Relaxed structures from a DFT study of the gas-phase silylation Co(CH2CHCH2)(CO)3 + SiH2Cl2 → Co(SiHCl2)(CO)3 + CH3CHCH2

They can include metastable forms and fragments. Learned potentials proposed many of the starting structures.

A free molecule (3 C, 2 Cl, 1 Co, 1 H, 3 O and 1 Si atoms, singlet), relaxed in ωB97X-D3(BJ):
11
pbc="F F F"
Co 0.018 0.38 -0.364
C -1.288 1.151 0.541
O -2.06 1.7 1.182
C 0.102 1.517 -1.78
O 0.148 2.215 -2.674
C 1.74 0.322 0.065
O 2.827 0.366 0.41
Cl -0.718 -1.857 -1.239
Si -0.34 -1.416 0.784
H -1.552 -1.737 1.562
Cl 1.121 -2.641 1.514

The products' complex (6 C, 2 Cl, 1 Co, 7 H, 3 O and 1 Si atoms, singlet), relaxed in ωB97X-D3(BJ):
20
pbc="F F F"
Co 0.605 0.105 0.622
C -0.404 1.4 -0.708
H -0.841 2.238 -0.155
H 0.3 1.669 -1.497
C -1.044 0.167 -0.727
H -0.815 -0.507 -1.559
C -2.373 -0.105 -0.063
H -3.185 0.017 -0.8
H -2.568 0.59 0.768
C 0.39 -1.515 1.313
O 0.234 -2.535 1.799
C -0.171 0.957 2.028
O -0.632 1.497 2.916
C 2.168 0.959 0.726
O 3.17 1.5 0.801
Cl 2.091 0.067 -2.648
Si 1.72 -1.059 -0.953
H -2.432 -1.134 0.322
H 3.046 -1.566 -0.535
Cl 0.741 -2.746 -1.65
